Relaxed point defects in V3SiC2 (P63/mmc)

Each is one defect in a periodic cell, named by the atoms that it adds and removes. Nearby atoms may have rearranged, and its site needn't be the most stable one. Unless it was free, the lattice is the bulk crystal's, which may come from another functional.

One V vacancy (C36Si18V53), relaxed in r2SCAN:
107
Lattice="-8.7641 0 0 4.382 -7.5899 0 0 0 16.9503" pbc="T T T"
V -4.382 -7.57 0.025
V -5.826 -5.07 0.025
V -2.938 -5.07 0.025
V 0 -5.055 0.01
V -1.456 -2.532 0.01
V 1.456 -2.532 0.01
C -2.911 -6.753 1.208
C 0 -6.754 1.221
C 2.911 -6.753 1.208
C -4.382 -4.205 1.208
C -1.469 -4.222 1.245
C 1.469 -4.222 1.245
C -5.837 -1.683 1.221
C -2.928 -1.683 1.221
C 0 -1.677 1.245
V -1.489 -5.927 2.271
V 1.489 -5.927 2.271
V -5.808 -3.386 2.271
V -2.956 -3.386 2.271
V -7.297 -0.807 2.271
V -4.382 -0.843 2.327
V -1.467 -0.807 2.271
V 0 -3.373 2.351
Si -4.382 -7.518 4.212
Si -1.53 -7.55 4.222
Si 1.53 -7.55 4.222
Si -5.781 -5.096 4.212
Si -2.983 -5.096 4.212
Si 0 -5.116 4.234
Si -4.382 -2.61 4.222
Si -7.254 -2.502 4.234
Si -1.51 -2.502 4.234
V 0 -3.373 6.145
V -4.382 -0.843 6.147
V -4.382 -5.903 6.155
V -1.461 -5.901 6.186
V 1.461 -5.901 6.186
V -5.844 -3.375 6.186
V -2.92 -3.375 6.186
V -7.305 -0.844 6.186
V -1.459 -0.844 6.186
C 0 -6.752 7.244
C -1.456 -4.214 7.246
C 1.456 -4.214 7.246
C -5.838 -1.684 7.244
C -2.926 -1.684 7.244
C 0 -1.692 7.246
C -2.921 -6.747 7.252
C 2.921 -6.747 7.252
C -4.382 -4.216 7.252
V -4.382 -7.587 8.473
V -5.84 -5.061 8.473
V -2.924 -5.061 8.473
V 0 -5.059 8.472
V -4.382 -2.524 8.476
V -1.46 -2.531 8.472
V 1.46 -2.531 8.472
V -5.838 -0.003 8.476
V -2.926 -0.003 8.476
C -4.382 -5.903 9.694
C -1.459 -5.905 9.701
C 1.459 -5.905 9.701
C -5.842 -3.371 9.701
C -2.922 -3.371 9.701
C 0 -3.373 9.694
C -7.301 -0.844 9.701
C -4.382 -0.843 9.703
C -1.463 -0.844 9.701
V -2.923 -6.746 10.774
V 0 -6.745 10.783
V 2.923 -6.746 10.774
V -4.382 -4.219 10.774
V -1.46 -4.217 10.772
V 1.46 -4.217 10.772
V -5.844 -1.687 10.783
V -2.92 -1.687 10.783
V 0 -1.687 10.772
Si -1.476 -7.581 12.715
Si 1.476 -7.581 12.715
Si -2.92 -5.059 12.72
Si 2.92 -5.059 12.72
Si 0 -5.04 12.715
Si -4.382 -2.547 12.715
Si -1.443 -2.54 12.715
Si 1.443 -2.54 12.715
Si 0 -0.001 12.72
V 0 -6.744 14.64
V -5.845 -1.688 14.64
V -2.919 -1.688 14.64
V -2.926 -6.744 14.662
V 2.926 -6.744 14.662
V -4.382 -4.221 14.662
V -1.465 -4.219 14.672
V 1.465 -4.219 14.672
V 0 -1.682 14.672
C -1.458 -5.905 15.73
C 1.458 -5.905 15.73
C -5.843 -3.37 15.73
C -2.922 -3.37 15.73
C 0 -3.373 15.743
C -7.3 -0.845 15.73
C -4.382 -0.843 15.694
C -1.464 -0.845 15.73
C -4.382 -5.903 15.753
V -4.382 -2.495 16.936
V -5.813 -0.017 16.936
V -2.951 -0.017 16.936

One Si vacancy (C36Si17V54), relaxed in r2SCAN:
107
Lattice="-8.7641 0 0 4.382 -7.5899 0 0 0 16.9503" pbc="T T T"
V 0 -5.06 0.004
V -4.382 -2.53 0.035
C -2.92 -6.746 1.213
C 0 -6.749 1.236
C 2.92 -6.746 1.213
C -4.382 -4.225 1.245
C -1.462 -4.216 1.236
C 1.462 -4.216 1.236
C -5.85 -1.682 1.245
C -2.914 -1.682 1.245
C 0 -1.688 1.213
V -4.382 -5.88 2.251
V -1.476 -5.912 2.306
V 1.476 -5.912 2.306
V -5.853 -3.379 2.343
V -2.911 -3.379 2.343
V 0 -3.355 2.306
V -7.283 -0.855 2.251
V -1.481 -0.855 2.251
V -4.382 -0.832 2.343
Si -5.767 -5.175 4.238
Si -2.997 -5.175 4.238
Si 0 -5.06 4.238
Si -4.382 -2.53 4.238
Si -7.365 -2.407 4.238
Si -1.399 -2.407 4.238
Si -5.98 -0.008 4.238
Si -2.784 -0.008 4.238
V -5.853 -3.379 6.133
V -2.911 -3.379 6.133
V -4.382 -0.832 6.133
V -4.382 -5.88 6.224
V -1.476 -5.912 6.169
V 1.476 -5.912 6.169
V 0 -3.355 6.169
V -7.283 -0.855 6.224
V -1.481 -0.855 6.224
C 0 -6.749 7.24
C -4.382 -4.225 7.23
C -1.462 -4.216 7.24
C 1.462 -4.216 7.24
C -5.85 -1.682 7.23
C -2.914 -1.682 7.23
C -2.92 -6.746 7.262
C 2.92 -6.746 7.262
C 0 -1.688 7.262
V -4.382 -2.53 8.441
V -1.452 -7.586 8.478
V 1.452 -7.586 8.478
V -2.913 -5.054 8.478
V 0 -5.06 8.471
V 2.913 -5.054 8.478
V -1.462 -2.54 8.478
V 1.462 -2.54 8.478
V 0 0 8.485
C -4.382 -5.901 9.705
C -1.459 -5.902 9.697
C 1.459 -5.902 9.697
C -5.839 -3.371 9.69
C -2.925 -3.371 9.69
C 0 -3.376 9.697
C -7.301 -0.845 9.705
C -4.382 -0.847 9.69
C -1.463 -0.845 9.705
V -2.92 -6.746 10.783
V 0 -6.743 10.782
V 2.92 -6.746 10.783
V -4.382 -4.213 10.771
V -1.457 -4.219 10.782
V 1.457 -4.219 10.782
V -5.84 -1.689 10.771
V -2.925 -1.689 10.771
V 0 -1.688 10.783
Si -5.837 -5.054 12.713
Si -2.927 -5.054 12.713
Si 0 -5.06 12.713
Si -7.295 -2.528 12.713
Si -4.382 -2.53 12.713
Si -1.469 -2.528 12.713
Si -5.84 -0.008 12.713
Si -2.924 -0.008 12.713
Si 0 0 12.713
V -2.92 -6.746 14.642
V 0 -6.743 14.643
V 2.92 -6.746 14.642
V -1.457 -4.219 14.643
V 1.457 -4.219 14.643
V 0 -1.688 14.642
V -4.382 -4.213 14.655
V -5.84 -1.689 14.655
V -2.925 -1.689 14.655
C -4.382 -5.901 15.721
C -1.459 -5.902 15.729
C 1.459 -5.902 15.729
C -5.839 -3.371 15.736
C -2.925 -3.371 15.736
C 0 -3.376 15.729
C -7.301 -0.845 15.721
C -4.382 -0.847 15.736
C -1.463 -0.845 15.721
V -1.452 -7.586 16.947
V 1.452 -7.586 16.947
V -2.913 -5.054 16.947
V 2.913 -5.054 16.947
V -1.462 -2.54 16.947
V 1.462 -2.54 16.947
V 0 0 16.94

One C vacancy (C35Si18V54, net moment 0.3 μB), relaxed in r2SCAN:
107
Lattice="-8.7641 0 0 4.382 -7.5899 0 0 0 16.9503" pbc="T T T"
C -2.917 -6.749 1.219
C 0 -6.741 1.223
C 2.917 -6.749 1.219
C -4.382 -4.212 1.219
C -1.465 -4.219 1.221
C 1.465 -4.219 1.221
C -5.847 -1.689 1.223
C -2.917 -1.689 1.223
C 0 -1.682 1.221
V -4.382 -5.903 2.278
V -1.461 -5.903 2.307
V 1.461 -5.903 2.307
V -5.843 -3.374 2.307
V -2.921 -3.374 2.307
V 0 -3.373 2.287
V -7.304 -0.843 2.307
V -4.382 -0.843 2.285
V -1.46 -0.843 2.307
Si -4.382 -7.544 4.242
Si -5.803 -5.083 4.242
Si -2.961 -5.083 4.242
Si 0 -5.02 4.243
Si -1.426 -2.55 4.243
Si 1.426 -2.55 4.243
Si -4.382 -2.493 4.242
Si -5.811 -0.018 4.242
Si -2.953 -0.018 4.242
V -4.382 -5.903 6.229
V -1.458 -5.913 6.156
V 1.458 -5.913 6.156
V -5.836 -3.366 6.156
V -2.929 -3.366 6.156
V 0 -3.373 6.199
V -7.294 -0.841 6.156
V -4.382 -0.843 6.2
V -1.47 -0.841 6.156
C -2.924 -6.745 7.271
C 0 -6.742 7.255
C 2.924 -6.745 7.271
C -4.382 -4.219 7.271
C -1.48 -4.228 7.269
C 1.48 -4.228 7.269
C -5.846 -1.689 7.255
C -2.918 -1.689 7.255
C 0 -1.664 7.269
V -2.872 -5.032 8.439
V 2.872 -5.032 8.439
V 0 -0.056 8.439
V -1.482 -7.578 8.482
V 1.482 -7.578 8.482
V 0 -5.068 8.485
V -4.382 -2.555 8.482
V -7.297 -2.526 8.485
V -1.467 -2.526 8.485
C -1.474 -5.906 9.701
C 1.474 -5.906 9.701
C -5.833 -3.384 9.701
C -2.931 -3.384 9.701
C 0 -3.373 9.706
C -7.308 -0.83 9.701
C -4.382 -0.843 9.692
C -1.456 -0.83 9.701
V -2.878 -6.772 10.831
V 0 -6.759 10.775
V 2.878 -6.772 10.831
V -4.382 -4.166 10.831
V -1.476 -4.225 10.772
V 1.476 -4.225 10.772
V -5.832 -1.68 10.775
V -2.932 -1.68 10.775
V 0 -1.67 10.772
Si -4.382 -7.574 12.709
Si -5.829 -5.068 12.709
Si -2.935 -5.068 12.709
Si 0 -5.073 12.708
Si -7.292 -2.523 12.708
Si -4.382 -2.514 12.694
Si -1.472 -2.523 12.708
Si -5.829 -0.008 12.694
Si -2.935 -0.008 12.694
V -2.92 -6.748 14.635
V 0 -6.749 14.649
V 2.92 -6.748 14.635
V -4.382 -4.215 14.635
V -1.461 -4.217 14.646
V 1.461 -4.217 14.646
V -5.841 -1.685 14.649
V -2.923 -1.685 14.649
V 0 -1.686 14.646
C -4.382 -5.903 15.713
C -1.462 -5.902 15.721
C 1.462 -5.902 15.721
C -5.843 -3.375 15.721
C -2.921 -3.375 15.721
C 0 -3.373 15.721
C -7.305 -0.843 15.721
C -4.382 -0.843 15.72
C -1.459 -0.843 15.721
V -1.464 -7.588 16.947
V 1.464 -7.588 16.947
V -2.921 -5.059 16.942
V 0 -5.061 16.947
V 2.921 -5.059 16.942
V -7.303 -2.53 16.947
V -4.382 -2.534 16.947
V -1.461 -2.53 16.947
V 0 -0.001 16.942
